Relaxed crystal structures

K2NaAlP2 (Ibam), relaxed in HSE06:
{"group": "Ibam", "cell": {"a": 6.622, "b": 14.573, "c": 6.283}, "sites": [["K", "8j", 0.241, 0.1759, 0], ["Na", "4a", 0, 0, 0.25], ["Al", "4b", 0.5, 0, 0.25], ["P", "8j", 0.1972, 0.4091, 0]]}

Ca2CuZn2P3 (P63/mmc), relaxed in HSE06:
{"group": "P6_3/mmc", "cell": {"a": 4.046, "c": 21.444}, "sites": [["Ca", "4e", 0, 0, 0.1589], ["Cu", "2c", "1/3", "2/3", 0.25], ["Zn", "4f", "1/3", "2/3", 0.5425], ["P", "2d", "1/3", "2/3", 0.75], ["P", "4f", "1/3", "2/3", 0.0756]]}

Li3NdP2 (P-3m1), relaxed in HSE06:
{"group": "P-3m1", "cell": {"a": 4.169, "c": 6.76}, "sites": [["Li", "1a", 0, 0, 0], ["Li", "2d", "1/3", "2/3", 0.1412], ["Nd", "1b", 0, 0, 0.5], ["P", "2d", "1/3", "2/3", 0.7596]]}
